Relaxed structures: amorphous Ge31Se48Te21

A learned potential made each cell by melting and quenching, and DFT then relaxed it at 0 K.

A cell of the glass, with its volume free (Ge31Se48Te21), relaxed in r2SCAN+rVV10:
100
Lattice="14.7072 0 0 0 14.7072 0 0 0 14.7072" pbc="T T T"
Te 1.608 2.433 0.163
Se 4.583 9.787 0.217
Se 10.298 1.699 0.314
Se 4.597 14.076 0.26
Se 12.055 5.256 1.146
Ge 3.785 1.351 1.282
Se 5.127 3.314 1.332
Te 9.153 11.064 1.366
Se 8.378 4.552 1.609
Se 13.118 8.666 1.646
Ge 9.987 6.368 1.666
Ge 0.696 9.267 1.787
Se 1.991 7.313 2.056
Ge 4.057 8.53 2.183
Te 14.602 2.43 2.406
Se 5.83 7.051 2.404
Se 11.862 14.27 2.699
Ge 10.381 1.543 2.948
Te 8.016 0.107 2.974
Ge 10.52 12.398 3.151
Se 1.247 11.009 3.321
Se 3.317 0.588 3.457
Te 9.883 7.934 3.763
Ge 12.28 8.971 3.822
Ge 3.314 10.04 3.982
Ge 1.815 2.319 4.232
Te 13.763 5.834 4.203
Se 12.283 11.299 4.316
Se 8.826 13.101 4.683
Ge 5.43 6.54 4.84
Se 6.719 4.313 4.885
Te 2.892 4.588 4.908
Se 4.791 11.639 4.912
Se 13.854 8.104 5.374
Te 12.798 2.234 5.574
Te 0.142 13.654 5.626
Se 3.153 8.544 5.838
Se 7.082 8.533 5.765
Te 8.536 1.95 6.011
Ge 0.511 1.457 6.156
Ge 4.921 3.472 6.241
Te 4.61 0.82 6.342
Ge 12.768 4.723 6.324
Ge 5.173 9.747 6.37
Se 10.479 5.447 6.539
Te 10.581 10.421 6.922
Se 13.037 10.45 7.644
Ge 9.027 0.16 7.865
Se 14.311 5.681 7.9
Te 6.224 6.482 7.932
Ge 14.248 12.54 7.923
Se 7.511 12.987 7.933
Te 9.146 3.822 7.978
Se 1.575 2.268 8.112
Te 1.916 11.493 8.097
Se 11.296 14.092 8.063
Se 5.121 10.382 8.63
Se 4.347 0.48 8.849
Te 4.996 4.1 8.773
Ge 0.029 3.757 9.199
Ge 9.993 9.618 9.382
Te 12.221 3.139 9.483
Se 1.506 7.878 9.47
Ge 6.465 14.387 9.532
Ge 5.172 8.173 9.79
Ge 12.172 0.573 9.921
Se 8.235 1.238 9.875
Se 11.575 7.901 9.919
Te 14.492 14.152 10.003
Ge 1.465 10.128 10.227
Te 7.883 8.197 10.471
Se 10.347 11.703 10.464
Se 1.446 4.351 11.064
Se 14.123 10.791 11.211
Ge 1.136 6.672 11.481
Se 5.814 13.245 11.558
Ge 12.804 8.866 11.673
Se 3.259 10.71 11.679
Se 10.821 0.11 11.86
Se 3.947 2.18 12.354
Se 9.714 4.487 12.537
Se 13.77 6.901 12.6
Te 7.5 9.969 12.574
Ge 9.881 10.994 12.648
Ge 5.428 0.359 12.966
Se 2.901 6.991 13.03
Se 6.083 5.505 13.056
Te 0.868 0.185 13.164
Se 13.21 2.928 13.22
Se 7.343 1.713 13.287
Ge 2.752 9.323 13.524
Se 11.655 9.725 13.573
Ge 12.144 0.844 13.693
Ge 5.615 3.285 13.705
Ge 8.215 5.489 14.102
Ge 11.223 3.793 14.212
Se 9.471 12.786 14.177
Se 0.701 10.162 14.303
Se 9.007 7.64 14.605
Se 13.733 14.031 14.63

A cell of the glass, with its volume free (Ge31Se48Te21), relaxed in r2SCAN+rVV10:
100
Lattice="14.751 0 0 0 14.751 0 0 0 14.751" pbc="T T T"
Ge 2.587 9.346 0.147
Se 4.974 9.383 0.079
Se 6.761 12.252 0.061
Te 8.32 7.44 0.552
Te 0.474 1.112 0.662
Ge 2.18 2.991 1.088
Te 14.137 12.032 1.166
Ge 8.35 1.536 1.293
Se 13.216 7.873 1.331
Ge 4.727 0.267 1.43
Se 12.283 4.53 1.533
Ge 5.912 7.735 1.501
Se 4.928 5.603 1.754
Se 10.685 10.845 1.8
Te 10.767 0.807 1.873
Se 8.417 3.81 2.046
Se 4.253 2.478 2.104
Ge 14.493 9.661 2.303
Ge 9.33 8.977 2.376
Se 2.042 9.1 2.45
Se 6.867 0.086 2.487
Se 1.464 4.666 2.609
Ge 10.631 3.242 2.765
Te 3.221 13.353 2.827
Ge 0.259 0.618 3.206
Ge 13.965 4.314 3.195
Te 7.396 10.378 3.374
Te 13.471 13.304 3.531
Ge 12.618 7.652 3.634
Se 5.897 8.375 3.778
Se 10.307 7.548 4.083
Se 2.317 0.359 4.405
Se 13.743 2.263 4.43
Se 13.569 9.68 4.481
Se 13.871 6.026 4.849
Se 5.476 1.979 5.229
Se 8.677 0.402 5.256
Te 10.978 3.594 5.321
Se 2.808 5.123 5.674
Se 5.002 11.671 5.807
Te 8.438 4.596 5.856
Ge 7.527 2.118 6.388
Se 2.02 9.531 6.506
Ge 4.332 3.598 6.553
Te 10.686 0.006 6.804
Se 7.44 8.584 6.781
Ge 3.923 6.771 7.186
Ge 6.469 10.689 7.403
Se 5.872 5.118 7.499
Ge 3.407 11.166 7.512
Se 8.26 12.234 7.494
Te 14.156 1.074 7.901
Se 14.607 3.594 7.945
Se 10.661 7.098 8.049
Se 3.49 2.063 8.14
Se 2.218 13.155 8.093
Se 13.608 10.957 8.246
Ge 0.512 9.207 8.346
Ge 9.332 5.143 8.421
Te 14.56 6.787 8.624
Ge 8.894 8.583 8.635
Ge 10.017 1.553 8.798
Se 7.644 1.874 8.753
Se 11.132 3.667 8.885
Ge 1.872 3.399 9.195
Se 4.899 10.314 9.169
Te 9.649 10.999 9.238
Ge 0.612 12.057 9.466
Te 2.674 5.874 9.707
Ge 7.639 5.522 10.32
Se 1.573 10.068 10.339
Ge 14.344 0.903 10.472
Ge 5.204 4.998 10.573
Se 7.82 7.889 10.629
Se 10.677 0.249 10.679
Se 1.551 2.073 11.172
Te 12.32 8.615 11.211
Se 14.446 13.394 11.208
Se 5.288 2.721 11.335
Se 7.115 13.307 11.359
Te 12.315 1.864 11.81
Te 14.2 4.897 12.224
Se 3.809 11.656 12.156
Se 8.628 4.494 12.26
Te 11.856 6.311 12.574
Te 5.207 6.775 12.62
Se 9.223 10.169 12.786
Ge 6.748 3.296 13.126
Ge 8.4 12.364 13.116
Ge 5.434 13.106 13.065
Te 13.238 10.308 13.184
Se 1.541 7.989 13.259
Se 7.929 1.308 13.737
Se 4.31 0.326 13.837
Se 2.727 4.067 13.762
Se 10.426 13.407 13.805
Ge 10.943 11.06 14.147
Te 2.188 11.859 14.16
Ge 5.014 4.836 14.262
Ge 0.743 5.975 14.429

A cell of the glass, with its volume free (Ge31Se48Te21), relaxed in r2SCAN+rVV10:
100
Lattice="14.796 0 0 0 14.796 0 0 0 14.796" pbc="T T T"
Te 8.086 7.16 0.037
Te 3.954 8.187 0.224
Se 5.605 4.262 0.597
Te 7.383 1.122 0.734
Ge 3.707 5.629 0.83
Se 1.014 11.772 0.86
Te 8.982 11.089 1.118
Se 2.707 0.559 1.437
Ge 9.35 8.604 1.793
Se 13.168 14.281 1.76
Se 14.003 4.844 1.889
Ge 7.162 5.557 1.851
Se 9.326 4.451 1.964
Se 4.722 12.063 2.025
Te 11.729 7.557 2.144
Ge 14.36 2.301 2.227
Ge 2.57 13.063 2.174
Se 9.35 0.413 2.345
Te 2.057 8.365 2.29
Ge 14.395 12.505 2.67
Se 2.938 5.995 3.079
Ge 9.834 2.573 3.329
Se 12.829 10.891 3.478
Te 5.808 7.037 3.582
Ge 2.937 1.36 3.687
Se 4.444 3.25 3.704
Ge 11.754 14.781 3.741
Se 12.247 2.463 3.876
Te 6.46 14.536 3.887
Te 8.083 8.587 4.202
Se 1.357 12.938 4.217
Se 0.836 2.133 4.49
Te 11.758 8.036 4.857
Se 4.113 14.388 4.909
Se 0.554 8.089 5.156
Te 0.167 5.546 5.295
Se 4.395 9.49 5.358
Ge 12.358 12.007 5.527
Se 9.168 2.619 5.613
Se 13.184 14.189 5.636
Ge 7.073 1.498 5.732
Te 9.519 6.684 5.658
Se 9.978 11.776 5.667
Ge 5.216 3.083 5.968
Ge 2.752 8.064 6.232
Te 3.057 5.538 6.769
Te 5.874 5.293 7.167
Se 13.468 10.78 7.209
Se 3.523 2.118 7.356
Se 11.63 4.725 7.414
Ge 13.972 5.218 7.714
Ge 4.951 10.268 7.753
Se 7.235 0.49 7.878
Ge 9.807 11.687 8.036
Se 2.458 9.394 8.215
Se 6.293 8.372 8.613
Se 0.202 3.419 8.717
Se 7.544 12.034 8.671
Ge 5.093 1.019 8.761
Ge 13.177 12.403 8.921
Se 11.077 13.483 8.913
Se 14.762 14.164 8.895
Se 8.584 3.965 8.968
Se 10.154 9.534 9.005
Te 14.048 7.335 9.28
Se 4.191 13.698 9.27
Ge 10.917 3.939 9.557
Ge 7.863 9.846 9.604
Ge 1.804 7.813 9.921
Se 11.858 1.883 10.309
Se 5.286 2.495 10.642
Te 2.922 5.597 10.601
Se 13.508 10.929 10.724
Ge 7.644 2.772 10.808
Ge 0.09 4.91 10.816
Ge 0.466 14.159 11.218
Se 11.621 5.259 11.45
Se 8.602 0.73 11.518
Se 1.981 1.195 11.507
Ge 3.489 14.12 11.507
Se 1.805 9.201 11.776
Se 1.909 12.41 11.906
Te 7.272 9.584 12.122
Ge 12.085 3.08 12.345
Se 10.122 12.463 12.284
Ge 12.487 12.13 12.484
Se 8.05 4.086 12.72
Se 13.366 14.336 12.664
Ge 2.089 7.047 12.975
Se 14.338 2.886 13.085
Te 5.557 14.021 13.082
Te 11.275 8.691 13.225
Se 14.374 6.813 13.398
Ge 9.39 10.492 13.388
Ge 8.816 1.984 13.558
Se 11.072 2.166 14.276
Se 2.343 4.196 14.303
Te 4.881 11.665 14.307
Te 12.985 10.462 14.41
Ge 0.005 4.824 14.524

A cell of the glass, with its volume free (Ge31Se48Te21), relaxed in r2SCAN+rVV10:
100
Lattice="14.7611 0 0 0 14.7611 0 0 0 14.7611" pbc="T T T"
Ge 0.942 0.191 0.012
Ge 7.313 14.271 0.035
Ge 4.698 8.635 0.21
Te 2.313 2.568 0.26
Se 7.086 8.824 0.431
Ge 10.377 0.963 0.488
Te 13.485 3.323 0.567
Se 5.921 12.44 0.691
Ge 4.277 14.129 0.694
Se 12.197 14.129 0.883
Te 4.253 6.184 1.13
Te 3.294 10.335 1.547
Te 10.938 3.206 1.688
Se 8.619 0.167 1.911
Ge 13.989 0.685 1.935
Te 10.796 9.398 2.002
Te 1.924 6.588 2.577
Ge 2.954 2.001 2.716
Te 9.217 6.567 2.676
Se 3.216 14.419 2.869
Se 4.97 3.206 3.235
Se 7.376 10.688 3.339
Te 11.187 13.059 3.325
Te 8.218 4.09 3.533
Te 12.96 8.753 3.541
Ge 2.886 8.776 3.574
Se 1.086 2.773 4.058
Ge 9.504 10.077 4.2
Te 13.646 13.655 4.369
Se 12.195 4.83 4.48
Se 4.793 8.021 4.767
Se 4.496 11.938 4.835
Te 13.066 1.61 4.956
Se 1.245 9.836 4.995
Ge 5.927 10.065 5.109
Ge 10.191 3.716 5.233
Ge 11.874 7.082 5.258
Te 9.232 7.657 5.307
Ge 5.297 2.974 5.583
Se 10.434 11.665 5.591
Se 10.609 1.409 5.703
Ge 2.681 11.306 6.223
Ge 1.736 2.85 6.374
Se 7.26 1.883 6.498
Se 5.694 5.125 6.524
Se 3.708 1.591 6.632
Se 1.738 13.47 6.653
Te 1.952 5.493 6.787
Se 7.032 9.847 7.198
Se 9.707 4.785 7.318
Se 12.874 7.578 7.305
Se 5.695 13.497 7.389
Se 13.463 11.505 7.543
Ge 7.484 3.977 7.614
Se 13.141 3.714 8.173
Ge 14.304 5.827 8.233
Se 3.363 10.247 8.211
Ge 0.234 2.213 8.308
Ge 5.5 11.325 8.302
Ge 0.209 13.107 8.442
Se 13.609 0.298 8.575
Se 10.218 10.211 9.015
Te 9.416 13.911 9.135
Se 9.57 1.691 9.204
Ge 2.741 5.472 9.392
Ge 6.848 13.827 9.452
Ge 12.407 10.989 9.593
Se 4.495 7.071 9.704
Se 3.767 3.401 9.876
Se 7.129 4.403 9.902
Se 1.335 12.456 10.422
Te 1.679 2.079 10.482
Te 11.092 6.545 10.53
Se 13.777 9.32 10.544
Se 6.299 11.736 10.483
Se 5.966 0.852 10.671
Ge 7.853 2.303 10.767
Te 0.66 6.2 10.785
Ge 10.015 8.871 10.979
Se 12.154 12.901 10.988
Se 7.704 8.62 11.317
Ge 14.315 12.868 11.974
Ge 4.291 6.899 12.067
Se 14.375 0.359 12.721
Ge 10.167 0.816 12.748
Te 12.586 3.776 12.741
Se 4.253 9.177 12.695
Ge 13.025 9.571 12.782
Se 10.695 10.039 12.918
Se 8.507 2.696 12.956
Te 2.28 5.625 13.036
Ge 11.629 6.169 13.006
Se 8.648 13.605 13.008
Se 6.105 5.677 13.108
Ge 7.715 7.416 13.38
Se 14.398 11.251 13.776
Se 13.356 7.544 13.993
Se 2.581 13.374 13.996
Se 9.555 6.148 14.319
Se 5.558 1.154 14.565

A cell of the glass, with its volume free (Ge31Se48Te21), relaxed in r2SCAN+rVV10:
100
Lattice="14.6487 0 0 0 14.6487 0 0 0 14.6487" pbc="T T T"
Ge 2.514 11.447 0.016
Te 10.301 2.067 0.212
Se 9.979 6.658 0.165
Ge 8.836 8.759 0.249
Ge 7.601 4.355 0.357
Se 5.482 2.987 0.52
Se 10.028 10.857 0.466
Ge 1.554 2.274 0.577
Se 0.185 11.673 0.718
Ge 6.196 6.378 1.029
Ge 7.438 13.399 1.04
Ge 14.425 9.352 1.055
Se 1.565 7.816 1.329
Se 13.189 5.408 1.638
Se 6.95 8.623 1.647
Se 1.767 0.262 1.812
Se 1.963 4.15 1.926
Se 3.82 10.798 1.909
Se 5.491 14.507 1.851
Ge 10.853 14.594 1.939
Ge 4.304 3.819 2.345
Ge 10.754 5.944 2.276
Se 12.875 1.173 2.674
Ge 0.013 6.986 2.931
Se 10.115 3.811 3.056
Se 5.058 5.914 3.121
Ge 4.62 12.724 3.104
Se 13.386 8.979 3.22
Te 12.213 12.079 3.251
Ge 8.228 12.741 3.322
Ge 2.457 0.918 3.971
Te 9.15 0.367 4.071
Se 4.456 2.191 4.115
Te 9.89 10.869 4.072
Se 10.183 7.239 4.152
Se 6.373 11.745 4.419
Se 0.876 5.62 4.664
Se 3.068 13.441 4.801
Ge 13.422 0.7 4.885
Ge 10.08 5.045 5.15
Se 0.785 1.902 5.382
Te 13.518 12.819 5.548
Se 1.364 9.248 5.806
Se 7.858 4.804 6.015
Se 11.667 1.856 6.136
Ge 0.383 7.167 6.413
Te 3.93 4.023 6.71
Te 12.209 4.854 6.701
Te 7.761 2.361 6.769
Se 12.7 7.448 6.773
Se 4.346 11.115 7.29
Se 4.556 7.391 7.476
Ge 3.001 9.169 7.508
Te 9.323 8.243 7.655
Se 9.903 13.522 7.88
Te 3.157 1.697 7.968
Ge 11.616 0.559 8.145
Se 6.491 14.08 8.205
Ge 3.276 5.679 8.541
Se 0.961 6.317 8.564
Se 13.76 14.355 8.631
Te 8.046 10.356 8.825
Se 7.063 2.951 9.243
Ge 5.361 1.251 9.276
Te 12.597 10.693 9.356
Ge 3.416 11.432 9.447
Se 1.956 9.578 9.603
Ge 10.178 11.65 9.553
Ge 8.335 0.127 9.654
Te 9.547 6.438 9.68
Te 2.247 13.7 9.893
Se 11.203 1.827 10.101
Se 0.194 2.967 10.248
Te 12.291 6.4 10.237
Ge 13.461 1.063 10.584
Se 3.6 4.721 10.73
Se 5.18 8.179 10.955
Se 5.191 11.576 11.052
Se 9.701 12.848 11.596
Se 5.463 0.83 11.655
Ge 4.06 13.555 11.746
Te 13.525 11.46 11.782
Ge 5.17 6.092 11.977
Te 7.359 4.755 12.33
Te 11.764 4.836 12.439
Ge 0.689 3.539 12.486
Se 8.477 8.95 12.51
Te 13.647 14.214 12.679
Se 0.839 5.903 12.839
Se 2.432 9.749 13.093
Ge 8.749 11.226 13.121
Se 2.718 2.49 13.156
Ge 4.917 9.149 13.255
Te 8.324 0.452 13.899
Ge 13.395 6.289 13.909
Se 13.025 8.64 13.885
Se 6.634 11.97 13.943
Se 3.154 13.637 13.924
Se 4.267 6.701 14.138
Te 13.768 2.457 14.262

A cell of the glass, with its volume free (Ge31Se48Te21), relaxed in r2SCAN+rVV10:
100
Lattice="14.6782 0 0 0 14.6782 0 0 0 14.6782" pbc="T T T"
Ge 13.365 7.57 0.191
Se 0.459 5.999 0.415
Ge 7.684 9.421 0.39
Te 2.874 12.687 0.469
Te 12.394 3.324 0.633
Ge 2.292 7.473 0.634
Se 14.129 9.816 0.552
Se 8.054 11.855 0.551
Ge 9.886 3.898 0.795
Se 4.146 6.002 0.816
Se 5.282 9.931 0.787
Se 10.455 9.156 1.595
Se 11.873 12.735 1.672
Se 0.635 1.121 1.873
Se 8.065 0.039 2.144
Ge 12.381 10.463 2.097
Te 11.823 7.116 2.232
Se 5.681 3.344 2.36
Te 4.32 14.023 2.373
Se 2.426 8.551 2.761
Ge 4.15 6.919 3.014
Ge 7.515 2.101 3.152
Se 6.518 7.594 3.196
Ge 2.063 0.051 3.448
Te 9.607 3.647 3.369
Se 0.248 4.328 3.649
Te 0.881 12.488 4.238
Te 13.115 9.872 4.568
Te 8.369 12.148 4.628
Ge 5.392 3.918 4.747
Se 13.009 5.155 4.712
Se 3.527 5.479 4.713
Te 12.896 1.189 4.774
Ge 7.208 5.848 4.943
Se 9.539 6.618 4.95
Te 5.74 11.197 4.859
Se 6.68 1.408 5.315
Se 2.473 1.479 5.312
Ge 0.363 2.586 5.274
Ge 6.848 8.889 5.341
Te 9.402 9.186 5.489
Ge 13.792 13.681 5.799
Te 11.893 11.919 5.909
Se 3.152 9.825 6.129
Ge 3.168 12.376 6.157
Ge 7.832 14.176 6.195
Ge 14.016 5.56 6.831
Se 6.259 7.14 6.773
Se 0.92 7.311 6.928
Se 9.127 3.906 7.113
Se 9.959 14.663 7.099
Se 0.408 3.535 7.466
Se 6.046 13.72 7.772
Se 14.649 14.291 7.939
Se 5.12 2.904 8.062
Se 12.247 6.526 8.083
Ge 9.498 1.913 8.408
Ge 3.583 10.13 8.458
Ge 10.76 4.79 8.651
Se 5.916 9.645 8.749
Se 2.889 12.366 8.663
Se 4.095 6.03 9.079
Ge 1.854 6.813 9.109
Ge 5.975 0.995 9.164
Te 11.892 2.531 9.244
Se 11.244 10.204 9.258
Se 13.577 10.375 9.447
Ge 13.87 12.757 9.623
Ge 4.074 3.855 9.999
Se 2.089 9.043 9.957
Te 8.283 12.604 10.171
Se 8.048 1.543 10.255
Se 11.887 13.715 10.532
Se 4.144 0.374 10.636
Te 1.717 2.952 10.579
Te 9.376 5.851 10.553
Ge 6.621 10.718 10.752
Te 0.516 5.436 10.874
Ge 10.59 11.741 10.948
Te 1.137 13.158 11.323
Se 5.534 3.767 11.929
Se 4.71 11.407 11.963
Se 5.697 7.604 12.322
Te 7.863 8.926 12.268
Te 12.196 3.248 12.548
Ge 11.032 5.626 12.549
Ge 4.849 1.573 12.598
Se 12.503 7.525 12.613
Se 10.987 10.698 13.04
Te 14.231 14.541 13.158
Ge 4.526 9.431 13.31
Se 6.344 14.514 13.273
Se 2.229 8.848 13.382
Se 10.213 14.531 13.596
Se 8.235 2.968 14.054
Se 3.151 2.1 14.154
Se 9.524 6.02 14.37
Ge 8.175 0.677 14.522
Ge 1.686 0.252 14.59
Ge 10.262 12.377 14.591
